Relaxed surfaces of NbSe2Br2 (P-1)

Miller indices refer to the conventional cell with roughly a = 6.7 Å, b = 6.7 Å, c = 7.4 Å, alpha = 67.9°, beta = 68.4°, gamma = 60.3°. A slab's termination, or an adsorbate's site, needn't be the most stable one. Unless it was free, the lattice is the bulk crystal's, which may come from another functional.

A (001) slab (8 Br, 4 Nb and 8 Se atoms), relaxed in r2SCAN+rVV10:
20
Lattice="6.6837 0 0 3.3361 5.8499 0 0 0 25.8231" pbc="T T F"
Se 4.376 4.58 7.379
Br 3.205 1.163 8.029
Br 6.545 2.154 8.033
Se 9.17 4.584 8.663
Nb 1.12 0.199 9.559
Nb 4.452 3.116 9.562
Se 6.419 4.581 10.464
Br 5.714 1.163 11.094
Br 2.354 2.159 11.087
Se 4.528 4.585 11.744
Se 3.82 0.387 14.079
Br 5.994 2.813 14.736
Br 2.634 3.809 14.729
Se 1.928 0.391 15.359
Nb 3.896 1.856 16.261
Nb 7.228 4.773 16.264
Se 5.861 0.388 17.16
Br 1.803 2.818 17.79
Br 5.142 3.809 17.794
Se 3.972 0.392 18.444

A (01-1) slab (12 Br, 6 Nb and 12 Se atoms), relaxed in r2SCAN+rVV10:
30
Lattice="6.6837 0 0 0.5651 10.0453 0 0 0 25.8125" pbc="T T F"
Br 0.908 9.787 6.373
Se 2.247 6.548 7.397
Nb 2.358 9.034 8.227
Br 3.502 0.799 8.255
Se 4.231 7.264 8.329
Br 6.842 5.042 9.502
Se 6.968 8.521 9.698
Nb 2.25 6.776 10.024
Br 3.491 4.305 10.142
Se 2.157 9.296 10.797
Se 5.643 2.046 11.259
Br 4.371 7.068 11.764
Nb 5.575 4.586 11.933
Se 0.849 2.882 12.238
Br 0.98 6.318 12.446
Br 3.475 0.657 13.367
Se 3.606 4.093 13.574
Nb 5.563 2.389 13.88
Br 0.649 9.953 14.049
Se 5.496 4.929 14.554
Se 2.863 7.724 15.016
Br 0.964 2.67 15.671
Nb 2.204 0.199 15.788
Se 4.735 8.5 16.114
Br 4.296 1.933 16.31
Se 0.789 9.756 17.483
Br 0.953 6.176 17.557
Nb 2.662 7.987 17.585
Se 2.208 0.427 18.416
Br 4.112 7.233 19.44

A (11-1) slab (16 Br, 8 Nb and 16 Se atoms), relaxed in r2SCAN+rVV10:
40
Lattice="6.7401 0 0 3.4769 11.2364 0 0 0 31.1688" pbc="T T F"
Se 5.112 8.053 8.637
Br 8.359 7.423 8.899
Br 2.987 4.256 9.155
Se 6.155 5.083 10.14
Nb 3.857 6.388 10.211
Se 4.252 8.955 10.573
Br 7.514 10.16 10.798
Nb 6.451 7.573 10.864
Se 5.043 1.809 12.099
Br 2.037 6.547 12.126
Br 1.494 0.887 12.224
Se 5.296 5.611 12.206
Br 6.176 8.565 13.406
Nb 7.288 11.109 13.377
Se 9.537 9.791 13.491
Se 4.112 2.363 14.11
Nb 6.356 1.036 14.251
Br 7.465 3.573 14.31
Br 1.937 0.026 15.412
Se 8.611 10.312 15.513
Se 8.435 6.452 15.656
Br 4.891 5.501 15.757
Br 6.104 1.954 16.858
Nb 7.213 4.491 16.918
Se 2.717 3.164 17.059
Se 7.509 6.973 17.677
Nb 3.018 5.655 17.792
Br 4.13 8.199 17.763
Br 5.335 4.64 18.945
Br 8.269 10.216 19.043
Se 5.01 11.153 18.963
Se 1.786 3.718 19.069
Nb 3.854 9.191 20.305
Br 2.792 6.604 20.371
Se 6.054 7.809 20.595
Se 0.674 0.444 21.029
Nb 6.448 10.376 20.958
Br 3.842 1.271 22.014
Br 8.686 9.341 22.27
Se 5.194 8.711 22.531

A (112) slab (12 Br, 6 Nb and 12 Se atoms), relaxed in r2SCAN+rVV10:
30
Lattice="6.7401 0 0 -0.0444 10.7006 0 0 0 25.554" pbc="T T F"
Br 3.064 7.944 7.333
Se 5.255 4.327 7.397
Se 6.113 6.454 7.534
Br 1.998 4.144 8.297
Nb 3.822 5.998 8.766
Nb 6.411 4.994 9.678
Br 6.193 2.268 9.863
Br 1.559 6.901 10.174
Se 5.072 6.954 10.846
Se 2.795 1.833 11.04
Se 1.844 10.437 10.974
Se 4.209 4.832 11.073
Br 5.372 10.295 11.919
Br 0.767 4.294 12.142
Nb 0.554 1.57 12.336
Nb 3.092 0.425 13.218
Br 2.835 8.401 13.412
Br 4.969 2.4 13.635
Se 0.851 0.161 14.514
Se 6.133 7.863 14.481
Se 1.758 2.258 14.58
Se 5.27 5.741 14.708
Br 2.043 5.794 15.38
Br 4.149 10.428 15.691
Nb 3.93 7.701 15.876
Nb 6.52 6.697 16.788
Br 1.603 8.551 17.257
Se 4.229 6.241 18.021
Br 0.538 4.751 18.221
Se 5.087 8.368 18.157

A (001) slab (12 Br, 6 Nb and 12 Se atoms), relaxed in r2SCAN+rVV10 with the first 10 atoms held:
30
Lattice="6.6837 0 0 3.3361 5.8499 0 0 0 32.4976" pbc="T T F"
Se 3.821 0.385 14.065
Br 5.999 2.811 14.723
Br 2.636 3.811 14.719
Se 1.931 0.393 15.347
Nb 3.902 1.854 16.246
Nb 7.228 4.775 16.252
Se 5.864 0.387 17.151
Br 1.81 2.819 17.779
Br 5.131 3.818 17.775
Se 3.973 0.394 18.433
Se 4.376 4.58 7.379
Br 3.205 1.163 8.029
Br 6.545 2.154 8.033
Se 9.17 4.584 8.663
Nb 1.12 0.199 9.559
Nb 4.452 3.116 9.562
Se 6.419 4.581 10.464
Br 5.714 1.163 11.094
Br 2.354 2.159 11.087
Se 4.528 4.585 11.744
Se 6.602 2.044 20.753
Br 8.776 4.47 21.41
Br 5.416 5.466 21.404
Se 4.711 2.048 22.034
Nb 6.674 0.581 22.939
Nb 6.678 3.513 22.936
Se 1.96 2.045 23.835
Br 4.585 4.476 24.465
Br 7.925 5.466 24.468
Se 6.755 2.05 25.118
